Relaxed structures from a DFT study of Sn on N's site at the I1 stacking fault on (0001) in AlN (P63mc)

They can include metastable forms and reference structures, such as a clean host or a free molecule. Learned potentials proposed many of the starting structures, and made any amorphous part.

A guest at one site (Al132N131Sn, charge -1), relaxed in r2SCAN:
264
Lattice="9.3213 -5.3817 0 0 10.7633 0 -1.5536 0.8969 27.4203" pbc="T T T"
N 4.669 -2.693 1.834
N 7.761 -2.685 1.824
N 6.222 -0.003 1.834
N 4.668 2.697 1.824
N 7.759 2.688 1.833
N 0 5.393 1.833
N 3.107 5.393 1.833
N 6.206 5.379 1.833
N 1.554 8.067 1.824
N -0.002 0.001 1.85
N 3.109 0.001 1.85
N 1.554 2.696 1.85
Al 7.75 -4.474 2.419
Al 6.214 -1.792 2.446
Al 1.553 0.899 2.442
Al 4.678 0.908 2.42
Al 7.768 0.899 2.448
Al -0.016 3.601 2.419
Al 3.123 3.601 2.419
Al 6.214 3.59 2.446
Al 1.554 6.281 2.446
Al 4.661 6.281 2.448
Al -0.001 8.952 2.419
Al 3.108 8.952 2.42
N 7.736 -4.467 4.294
N 6.214 -1.792 4.338
N 4.692 0.914 4.295
N 7.768 0.899 4.337
N -0.029 3.61 4.294
N 3.136 3.61 4.294
N 6.215 3.59 4.338
N 1.554 6.28 4.338
N 4.661 6.281 4.337
N -0.003 8.936 4.294
N 3.11 8.936 4.295
N 1.554 0.899 4.352
Al 3.167 -0.033 4.836
Al 1.554 2.763 4.836
Al -0.06 10.731 4.836
Al 4.665 -2.693 4.947
Al 7.77 -2.69 4.945
Al 6.219 0.001 4.948
Al 4.659 2.692 4.945
Al 7.764 2.689 4.947
Al -0.001 5.389 4.947
Al 3.108 5.389 4.947
Al 6.209 5.382 4.948
Al 1.554 8.077 4.945
N 3.191 -0.046 6.676
N 1.554 2.79 6.676
N -0.084 10.717 6.676
N 4.676 -2.693 6.838
N 6.225 -0.009 6.838
N 7.752 2.689 6.838
N 0.004 5.399 6.838
N 3.103 5.399 6.838
N 6.203 5.372 6.838
N 7.789 -2.701 6.85
Al 1.554 0.899 6.932
N 4.64 2.681 6.85
N 1.554 8.099 6.85
Al 7.768 0.899 7.44
Al 4.661 6.281 7.44
Al 3.123 -1.771 7.45
Al 6.232 -1.802 7.453
Al 4.65 0.875 7.45
Al 0.026 3.593 7.45
Al 3.081 3.593 7.45
Al 6.196 3.579 7.453
Al 1.554 6.302 7.453
Al 7.778 6.257 7.45
Al -0.016 8.993 7.45
Sn 1.554 0.899 9.288
N 7.768 0.899 9.334
N 4.661 6.281 9.334
N 6.262 -1.819 9.362
N 4.812 0.862 9.357
N 6.166 3.562 9.362
N -0.044 3.739 9.357
N 3.151 3.739 9.357
N 7.617 6.244 9.357
N 1.554 6.336 9.362
N -0.107 8.859 9.357
N 3.214 8.859 9.357
Al 7.828 -2.724 9.951
Al 6.306 -0.037 9.956
Al 7.688 2.633 9.956
Al 4.6 2.658 9.951
Al 6.122 5.344 9.956
Al -0.012 5.483 9.956
Al 3.119 5.483 9.956
Al 4.741 8.015 9.956
Al 1.554 8.145 9.951
Al 3.439 -0.19 10.099
Al 1.554 3.077 10.099
Al -0.332 10.574 10.099
N 7.785 -2.699 11.873
N 6.245 -0.012 11.87
N 4.643 2.683 11.874
N 7.741 2.674 11.87
N -0.003 5.417 11.87
N 3.11 5.417 11.87
N 6.184 5.37 11.87
N 1.554 8.095 11.874
N 4.688 8.055 11.87
N 3.218 -0.062 11.974
N 1.554 2.821 11.974
N -0.111 10.702 11.974
Al 1.554 0.899 12.246
Al 6.229 -1.8 12.454
Al 4.704 0.898 12.5
Al 7.768 0.899 12.473
Al -0.021 3.629 12.5
Al 3.128 3.629 12.5
Al 6.2 3.581 12.454
Al 1.554 6.298 12.454
Al 4.661 6.281 12.473
Al 7.724 6.279 12.499
Al -0.023 8.934 12.5
Al 3.13 8.934 12.5
N 1.554 0.899 14.307
N 7.748 -4.473 14.403
N 6.211 -1.79 14.374
N 4.681 0.909 14.403
N 7.768 0.899 14.387
N -0.018 3.603 14.403
N 3.125 3.602 14.403
N 6.218 3.592 14.374
N 1.554 6.277 14.374
N 4.661 6.281 14.387
N -0.002 8.949 14.403
N 3.109 8.949 14.403
Al 1.554 -0.879 14.941
Al 0.013 1.788 14.941
Al 3.094 1.788 14.941
Al 6.206 -3.576 14.985
Al 4.658 -0.893 14.968
Al 7.755 -0.892 14.985
Al 6.223 1.806 14.985
Al 1.554 4.484 14.968
Al 4.673 4.489 14.985
Al 7.77 4.488 14.968
Al 0.004 7.165 14.985
Al 3.103 7.165 14.985
N 6.209 -3.581 16.879
N 1.554 -0.891 16.854
N 4.66 -0.895 16.868
N 7.761 -0.893 16.879
N 0.003 1.794 16.854
N 3.104 1.794 16.854
N 6.219 1.801 16.879
N 1.553 4.487 16.868
N 4.668 4.489 16.879
N 7.768 4.487 16.868
N 0.002 7.171 16.879
N 3.105 7.171 16.879
Al 7.771 -4.48 17.437
Al 3.103 -1.79 17.438
Al 1.553 0.899 17.437
Al 4.657 0.902 17.438
Al -0.001 3.586 17.437
Al 3.108 3.586 17.437
Al 0.004 8.973 17.437
Al 6.209 -1.789 17.455
Al 7.768 0.899 17.457
Al 6.219 3.593 17.455
Al 1.553 6.275 17.455
Al 4.661 6.281 17.457
N 7.769 -4.481 19.339
N 3.106 -1.791 19.339
N 6.213 -1.791 19.349
N 1.553 0.899 19.338
N 4.659 0.9 19.339
N 0 3.588 19.339
N 3.107 3.588 19.339
N 6.216 3.591 19.35
N 1.553 6.279 19.35
N 0.001 8.972 19.339
N 7.768 0.899 19.351
N 4.661 6.281 19.351
Al 6.216 -3.586 19.925
Al 1.553 -0.894 19.921
Al 4.658 -0.893 19.923
Al 7.769 -0.896 19.925
Al 0.001 1.796 19.921
Al 3.106 1.796 19.921
Al 6.213 1.796 19.924
Al 1.553 4.483 19.923
Al 4.659 4.486 19.925
Al 7.771 4.489 19.923
Al 0 7.18 19.925
Al 3.107 7.179 19.924
N 6.216 -3.586 21.82
N 1.553 -0.894 21.817
N 4.66 -0.894 21.819
N 7.769 -0.896 21.82
N 0 1.796 21.818
N 3.106 1.796 21.817
N 6.213 1.796 21.819
N 1.553 4.485 21.818
N 4.659 4.486 21.82
N 7.769 4.488 21.818
N 0 7.179 21.82
N 3.107 7.179 21.819
Al 7.769 -4.482 22.405
Al 3.106 -1.791 22.403
Al 6.214 -1.792 22.403
Al 1.553 0.899 22.404
Al 4.659 0.9 22.403
Al 7.768 0.899 22.402
Al 0 3.589 22.405
Al 3.106 3.589 22.404
Al 6.215 3.59 22.401
Al 1.554 6.28 22.401
Al 4.661 6.281 22.402
Al 0.001 8.973 22.404
N 7.769 -4.482 24.299
N 3.106 -1.791 24.294
N 6.215 -1.792 24.297
N 1.553 0.899 24.298
N 4.66 0.9 24.294
N 7.767 0.898 24.294
N 0 3.589 24.299
N 3.106 3.589 24.298
N 6.216 3.59 24.294
N 1.554 6.279 24.294
N 4.661 6.281 24.294
N 0 8.973 24.298
Al 6.214 -3.586 24.886
Al 1.554 -0.894 24.887
Al 4.66 -0.894 24.881
Al 7.768 -0.895 24.886
Al 0 1.796 24.89
Al 3.107 1.795 24.887
Al 6.214 1.796 24.882
Al 1.553 4.487 24.887
Al 4.662 4.487 24.881
Al 7.767 4.487 24.887
Al 0 7.177 24.881
Al 3.107 7.178 24.882
N 6.214 -3.587 26.778
N 1.555 -0.894 26.779
N 4.66 -0.894 26.768
N 7.769 -0.894 26.778
N 0 1.796 26.784
N 3.107 1.794 26.779
N 6.214 1.796 26.77
N 1.552 4.488 26.778
N 4.662 4.487 26.768
N 7.766 4.487 26.778
N 0 7.177 26.768
N 3.107 7.178 26.77
Al 7.767 -4.483 27.375
Al 3.112 -1.794 27.368
Al 6.211 -1.79 27.362
Al 1.555 0.898 27.376
Al 4.665 0.896 27.368
Al 7.768 0.904 27.367
Al 0 3.591 27.375
Al 3.111 3.592 27.362
Al 6.21 3.588 27.367
Al 1.553 6.286 27.367
Al 4.656 6.278 27.367
Al 0 8.967 27.362

A guest at one site (Al132N131Sn, charge -1), relaxed in r2SCAN:
264
Lattice="9.3213 -5.3817 0 0 10.7633 0 -1.5536 0.8969 27.4203" pbc="T T T"
Sn 1.553 2.691 1.816
N 4.66 -2.691 1.863
N 7.617 -2.653 1.886
N 3.149 -0.148 1.886
N 6.165 0.028 1.89
N 9.213 0.111 1.886
N 4.81 2.728 1.886
N 7.767 2.691 1.863
N 6.261 5.409 1.89
N 3.213 5.493 1.886
N 1.553 8.018 1.89
N -0.044 10.615 1.886
Al 7.827 -4.45 2.478
Al 6.122 -1.754 2.483
Al 4.599 0.932 2.478
Al 7.687 0.956 2.483
Al 6.305 3.628 2.483
Al 1.553 6.209 2.478
Al 4.74 6.338 2.484
Al -0.012 8.871 2.483
Al 3.117 8.871 2.483
Al 8.99 -1.603 2.632
Al 1.553 0.516 2.632
Al 3.436 3.779 2.632
N 7.781 -4.476 4.399
N 6.185 -1.781 4.398
N 4.645 0.905 4.399
N 7.741 0.915 4.398
N 6.242 3.601 4.398
N 1.553 6.262 4.399
N 4.685 6.297 4.398
N -0.004 8.938 4.398
N 3.109 8.938 4.398
N 1.553 0.773 4.511
N -0.109 3.65 4.511
N 3.214 3.65 4.511
Al 1.553 2.691 4.785
Al 4.66 -2.691 4.999
Al 7.722 -2.694 5.027
Al 3.132 -0.037 5.027
Al 6.201 0.007 4.982
Al 4.705 2.687 5.027
Al 7.767 2.691 4.999
Al -0.02 5.423 5.027
Al 3.126 5.423 5.027
Al 6.225 5.389 4.982
Al 1.553 8.059 4.982
Al -0.027 10.726 5.027
N 1.553 2.691 6.808
N 4.66 -2.691 6.898
N 7.743 -2.703 6.916
N 3.128 -0.014 6.916
N 6.216 -0.002 6.889
N 4.683 2.679 6.916
N 7.767 2.691 6.898
N -0.002 5.408 6.916
N 3.107 5.408 6.916
N 6.21 5.38 6.889
N 1.553 8.076 6.889
N -0.023 10.749 6.916
Al 1.553 0.909 7.418
Al 0.01 3.582 7.418
Al 3.095 3.582 7.418
Al 6.207 -1.79 7.483
Al 4.669 0.892 7.487
Al 7.761 0.9 7.483
Al 6.219 3.592 7.483
Al 1.553 6.29 7.487
Al 4.666 6.282 7.483
Al 7.757 6.273 7.487
Al -0.001 8.963 7.483
Al 3.106 8.963 7.483
N 1.553 0.9 9.341
N 0.001 3.587 9.341
N 3.104 3.587 9.341
N 6.209 -1.79 9.378
N 4.663 0.895 9.38
N 7.761 0.898 9.378
N 6.217 3.592 9.378
N 1.553 6.282 9.38
N 4.665 6.28 9.378
N 7.764 6.277 9.38
N 0 8.964 9.378
N 3.105 8.964 9.378
Al 7.772 -2.687 9.937
Al 0.005 0.003 9.937
Al 3.1 0.003 9.937
Al 1.552 2.691 9.925
Al 4.654 2.695 9.937
Al -0.002 5.375 9.937
Al 3.107 5.375 9.937
Al 4.66 -2.691 9.957
Al 6.212 0.001 9.959
Al 7.767 2.691 9.957
Al 6.215 5.383 9.959
Al 1.553 8.071 9.959
N 7.769 -2.689 11.839
N 0.002 0.001 11.839
N 3.103 0.001 11.839
N 1.552 2.691 11.831
N 4.657 2.693 11.839
N -0.002 5.379 11.839
N 3.107 5.379 11.839
N 4.66 -2.691 11.851
N 6.213 0 11.852
N 7.767 2.691 11.851
N 6.214 5.382 11.852
N 1.553 8.072 11.852
Al 7.77 -4.483 12.422
Al 3.106 -1.791 12.427
Al 6.216 -1.795 12.427
Al 1.552 0.9 12.421
Al 4.657 0.899 12.422
Al 7.769 0.895 12.427
Al 0.001 3.587 12.422
Al 3.104 3.587 12.421
Al 6.211 3.587 12.427
Al 1.552 6.275 12.422
Al 4.658 6.277 12.427
Al -0.001 8.972 12.427
N 7.768 -4.484 14.332
N 3.106 -1.792 14.335
N 6.215 -1.795 14.336
N 1.552 0.899 14.331
N 4.659 0.898 14.333
N 7.769 0.896 14.336
N 0 3.587 14.332
N 3.104 3.587 14.331
N 6.212 3.587 14.335
N 1.552 6.277 14.332
N 4.659 6.278 14.336
N -0.001 8.971 14.336
Al 6.214 -3.588 14.932
Al 1.553 -0.895 14.93
Al 4.661 -0.897 14.93
Al 7.769 -0.898 14.933
Al -0.001 1.795 14.932
Al 3.105 1.794 14.931
Al 6.214 1.793 14.93
Al 1.552 4.484 14.932
Al 4.658 4.484 14.93
Al 7.766 4.486 14.93
Al 0 7.175 14.932
Al 3.105 7.176 14.93
N 6.214 -3.588 16.825
N 1.553 -0.895 16.822
N 4.661 -0.897 16.822
N 7.768 -0.898 16.826
N -0.001 1.795 16.825
N 3.105 1.795 16.824
N 6.214 1.793 16.822
N 1.552 4.484 16.825
N 4.658 4.484 16.822
N 7.766 4.486 16.822
N -0.001 7.175 16.825
N 3.105 7.176 16.822
Al 7.768 -4.485 17.414
Al 3.106 -1.793 17.409
Al 6.214 -1.793 17.414
Al 1.552 0.897 17.414
Al 4.66 0.897 17.408
Al 7.766 0.896 17.414
Al -0.001 3.588 17.417
Al 3.106 3.589 17.414
Al 6.213 3.588 17.409
Al 1.553 6.278 17.414
Al 4.659 6.278 17.408
Al -0.001 8.971 17.408
N 7.768 -4.486 19.306
N 3.106 -1.794 19.298
N 6.213 -1.792 19.306
N 1.551 0.896 19.306
N 4.66 0.897 19.296
N 7.765 0.897 19.306
N -0.001 3.588 19.311
N 3.106 3.59 19.306
N 6.213 3.588 19.298
N 1.554 6.278 19.306
N 4.659 6.278 19.295
N -0.001 8.971 19.295
Al 4.655 -0.894 19.895
Al 7.766 -0.896 19.903
Al -0.001 1.793 19.903
Al 3.11 1.792 19.89
Al 6.209 1.796 19.895
Al 1.554 4.485 19.903
Al 4.664 4.488 19.895
Al 7.767 4.48 19.895
Al -0.001 7.18 19.889
Al 3.111 7.178 19.895
Al 6.21 7.174 19.889
Al 1.552 9.862 19.895
N 4.652 -0.892 21.782
N 7.764 -0.895 21.798
N -0.001 1.791 21.798
N 3.113 1.79 21.772
N 6.205 1.798 21.782
N 1.555 4.486 21.798
N 4.668 4.49 21.782
N 7.767 4.475 21.782
N -0.001 7.184 21.772
N 3.114 7.18 21.782
N 6.206 7.172 21.772
N 1.552 9.857 21.782
Al 3.106 -1.794 22.396
Al 6.196 -1.802 22.367
Al 1.569 0.886 22.368
Al 4.66 0.897 22.395
Al 7.765 0.917 22.367
Al -0.001 3.588 22.389
Al 3.124 3.579 22.368
Al 6.213 3.588 22.396
Al 1.554 6.298 22.367
Al 4.66 6.279 22.395
Al 7.75 6.268 22.367
Al -0.001 8.97 22.395
N 6.182 -1.809 24.243
N 1.582 0.877 24.243
N 7.764 0.932 24.243
N 3.138 3.573 24.243
N 1.555 6.314 24.243
N 7.738 6.259 24.243
N 3.106 -1.794 24.286
N 4.66 0.897 24.287
N -0.001 3.588 24.3
N 6.213 3.588 24.286
N 4.659 6.278 24.287
N -0.001 8.97 24.287
Al 7.707 -0.862 24.784
Al -0.001 1.725 24.784
Al 1.613 4.52 24.784
Al 6.215 -3.586 24.894
Al 4.654 -0.895 24.896
Al 3.104 1.795 24.894
Al 6.209 1.798 24.896
Al 4.665 4.486 24.896
Al 7.765 4.48 24.896
Al -0.001 7.173 24.894
Al 3.11 7.179 24.896
Al 1.554 9.861 24.896
N 7.683 -0.848 26.624
N -0.001 1.697 26.624
N 1.636 4.533 26.624
N 6.234 -3.575 26.799
N 4.649 -0.886 26.787
N 3.085 1.806 26.799
N 6.198 1.798 26.787
N 4.671 4.496 26.787
N 7.771 4.47 26.787
N -0.001 7.151 26.799
N 3.121 7.18 26.787
N 1.548 9.851 26.787
Al -0.001 3.588 26.881
Al 3.106 -1.794 27.389
Al 6.224 -1.769 27.4
Al -1.528 0.895 27.4
Al 1.526 0.895 27.4
Al 4.642 0.908 27.401
Al 7.751 0.875 27.4
Al 3.095 3.612 27.4
Al 6.213 3.588 27.389
Al 1.568 6.257 27.399
Al 4.678 6.289 27.401
Al -0.001 8.949 27.401

A guest at one site (Al132N131Sn, charge -1), relaxed in r2SCAN:
264
Lattice="9.3213 -5.3817 0 0 10.7633 0 -1.5536 0.8969 27.4203" pbc="T T T"
Al 3.437 -0.19 0.142
Al 1.554 3.073 0.142
Al 8.991 5.192 0.142
N 7.782 -2.698 1.909
N 6.243 -0.012 1.907
N 4.646 2.683 1.909
N 7.742 2.674 1.907
N -0.003 5.414 1.907
N 3.11 5.414 1.907
N 6.186 5.37 1.907
N 1.554 8.09 1.909
N 4.686 8.055 1.907
N 3.215 -0.061 2.021
N 1.554 2.816 2.021
N -0.108 10.702 2.021
Al 1.554 0.898 2.295
Al 6.226 -1.8 2.492
Al 4.706 0.901 2.536
Al 7.768 0.898 2.508
Al -0.026 3.626 2.536
Al 3.133 3.626 2.536
Al 6.202 3.582 2.492
Al 1.554 6.294 2.492
Al 4.661 6.28 2.508
Al 7.723 6.283 2.536
Al -0.019 8.93 2.536
Al 3.127 8.93 2.536
N 1.554 0.898 4.317
N 7.744 -4.472 4.426
N 6.211 -1.791 4.399
N 4.684 0.91 4.426
N 7.768 0.898 4.408
N -0.022 3.603 4.426
N 3.129 3.603 4.426
N 6.217 3.59 4.399
N 1.554 6.276 4.399
N 4.661 6.28 4.408
N -0.001 8.944 4.426
N 3.108 8.944 4.426
Al 0.011 0.007 4.928
Al 3.096 0.007 4.928
Al 1.554 2.68 4.928
Al 4.667 -2.693 4.993
Al 7.758 -2.684 4.997
Al 6.22 -0.003 4.993
Al 4.67 2.697 4.997
Al 7.762 2.689 4.993
Al 0 5.39 4.993
Al 3.107 5.39 4.993
Al 6.208 5.379 4.993
Al 1.554 8.063 4.997
N 4.666 -2.691 6.888
N 7.765 -2.688 6.89
N 0.002 0.002 6.851
N 3.105 0.002 6.851
N 6.218 -0.003 6.888
N 1.554 2.689 6.851
N 4.664 2.694 6.89
N 7.762 2.69 6.888
N 0.002 5.388 6.888
N 3.106 5.388 6.888
N 6.21 5.379 6.888
N 1.554 8.07 6.89
Al 7.773 -4.487 7.447
Al 3.108 -1.786 7.447
Al 1.553 0.898 7.435
Al 4.655 0.894 7.447
Al 0.006 3.586 7.447
Al 3.101 3.586 7.447
Al -0.001 8.977 7.447
Al 6.216 -1.794 7.469
Al 7.768 0.898 7.467
Al 6.213 3.588 7.469
Al 1.554 6.281 7.469
Al 4.661 6.28 7.467
N 7.77 -4.486 9.349
N 3.108 -1.79 9.349
N 1.553 0.898 9.341
N 4.659 0.896 9.349
N 0.003 3.588 9.349
N 3.104 3.588 9.349
N -0.001 8.973 9.349
N 6.215 -1.793 9.362
N 7.768 0.898 9.361
N 6.214 3.589 9.362
N 1.554 6.28 9.362
N 4.661 6.28 9.361
Al 4.659 -2.688 9.936
Al 7.771 -2.692 9.932
Al 0.002 0.002 9.931
Al 3.105 0.002 9.93
Al 6.212 0.002 9.936
Al 1.553 2.689 9.931
Al 4.658 2.69 9.931
Al 7.77 2.693 9.936
Al 0 5.38 9.936
Al 3.107 5.38 9.936
Al 6.217 5.384 9.936
Al 1.553 8.077 9.931
N 4.659 -2.689 11.831
N 7.769 -2.691 11.829
N 0.001 0.002 11.828
N 3.105 0.002 11.827
N 6.213 0.002 11.831
N 1.553 2.69 11.828
N 4.66 2.692 11.828
N 7.77 2.692 11.831
N 0 5.38 11.831
N 3.108 5.381 11.831
N 6.216 5.384 11.831
N 1.553 8.074 11.828
Al 7.769 -4.483 12.417
Al 3.106 -1.792 12.414
Al 6.215 -1.793 12.414
Al 1.553 0.898 12.416
Al 4.659 0.899 12.414
Al 7.768 0.897 12.414
Al 0.001 3.587 12.417
Al 3.106 3.587 12.415
Al 6.215 3.589 12.412
Al 1.554 6.279 12.412
Al 4.661 6.28 12.414
Al 0.001 8.972 12.415
N 7.769 -4.483 14.323
N 3.106 -1.792 14.319
N 6.215 -1.793 14.321
N 1.553 0.898 14.323
N 4.659 0.899 14.319
N 7.768 0.897 14.319
N 0 3.588 14.323
N 3.106 3.588 14.322
N 6.215 3.589 14.318
N 1.554 6.279 14.318
N 4.661 6.28 14.319
N 0 8.972 14.322
Al 6.214 -3.588 14.924
Al 1.554 -0.895 14.924
Al 4.66 -0.895 14.919
Al 7.769 -0.896 14.924
Al 0 1.795 14.928
Al 3.107 1.794 14.924
Al 6.214 1.795 14.919
Al 1.553 4.487 14.924
Al 4.661 4.486 14.919
Al 7.767 4.486 14.924
Al 0 7.176 14.919
Al 3.107 7.177 14.919
N 6.214 -3.588 16.815
N 1.555 -0.895 16.816
N 4.66 -0.895 16.805
N 7.769 -0.895 16.815
N 0 1.795 16.821
N 3.107 1.793 16.816
N 6.214 1.795 16.807
N 1.552 4.487 16.815
N 4.662 4.486 16.805
N 7.766 4.486 16.815
N 0 7.176 16.805
N 3.107 7.177 16.807
Al 7.767 -4.484 17.412
Al 3.112 -1.795 17.404
Al 6.211 -1.791 17.399
Al 1.555 0.897 17.412
Al 4.665 0.895 17.404
Al 7.768 0.903 17.404
Al 0 3.59 17.412
Al 3.111 3.591 17.399
Al 6.21 3.587 17.404
Al 1.553 6.285 17.404
Al 4.656 6.277 17.404
Al 0 8.966 17.399
N 3.115 -1.797 19.291
N 6.207 -1.789 19.281
N 1.556 0.897 19.307
N 4.669 0.893 19.291
N 7.768 0.907 19.291
N 0 3.592 19.307
N 3.114 3.593 19.281
N 6.206 3.584 19.291
N 1.553 6.289 19.291
N 4.653 6.275 19.291
N 7.765 6.278 19.307
N 0 8.962 19.281
Al 6.197 -3.578 19.877
Al 4.661 -0.896 19.904
Al 7.752 -0.885 19.877
Al 0 1.795 19.899
Al 3.125 1.804 19.877
Al 6.214 1.795 19.905
Al 1.57 4.497 19.877
Al 4.661 4.486 19.904
Al 7.766 4.466 19.877
Al 0 7.177 19.904
Al 3.107 7.177 19.905
Al 1.555 9.848 19.877
N 4.66 -0.896 21.796
N 7.739 -0.876 21.752
N 0 1.795 21.809
N 3.139 1.81 21.752
N 6.214 1.795 21.795
N 1.583 4.506 21.752
N 4.661 4.486 21.796
N 7.765 4.451 21.752
N 0 7.176 21.796
N 3.107 7.177 21.795
N 6.183 7.192 21.752
N 1.556 9.832 21.752
Al 1.614 0.863 22.294
Al 0 3.658 22.294
Al 7.708 6.245 22.294
Al 3.111 -1.797 22.406
Al 6.216 -1.794 22.403
Al 4.666 0.897 22.406
Al 7.766 0.903 22.406
Al 3.105 3.588 22.403
Al 6.211 3.585 22.405
Al 1.555 6.285 22.405
Al 4.656 6.278 22.406
Al 0 8.973 22.403
N 1.637 0.85 24.134
N 0 3.686 24.134
N 7.684 6.231 24.134
N 3.122 -1.797 24.296
N 6.235 -1.805 24.309
N 4.672 0.887 24.296
N 7.772 0.913 24.296
N 3.086 3.577 24.309
N 6.199 3.585 24.296
N 1.549 6.295 24.296
N 4.65 6.269 24.296
N 0 8.995 24.309
Al 0 1.795 24.391
Al 1.569 -0.874 24.909
Al 4.679 -0.906 24.911
Al 7.795 -0.893 24.909
Al 3.096 1.77 24.909
Al 6.214 1.795 24.899
Al 1.527 4.488 24.909
Al 4.643 4.475 24.911
Al 7.752 4.508 24.909
Al 0 7.197 24.911
Al 3.107 7.177 24.899
Al 6.225 7.152 24.909
Sn 0 1.795 26.746
N 4.708 -0.923 26.82
N 7.725 -0.747 26.816
N 3.257 1.758 26.816
N 6.214 1.795 26.793
N 7.661 4.374 26.816
N 4.613 4.458 26.82
N 1.596 4.634 26.816
N 6.064 7.139 26.816
N 0 7.232 26.82
N 3.107 7.177 26.793
N 1.661 9.756 26.816
Al 6.275 -1.828 27.408
Al 4.752 0.858 27.413
Al 7.757 0.997 27.413
Al 6.134 3.53 27.413
Al 3.047 3.554 27.408
Al 4.569 6.24 27.413
Al 1.565 6.379 27.413
Al 3.187 8.911 27.413
Al 0 9.04 27.408
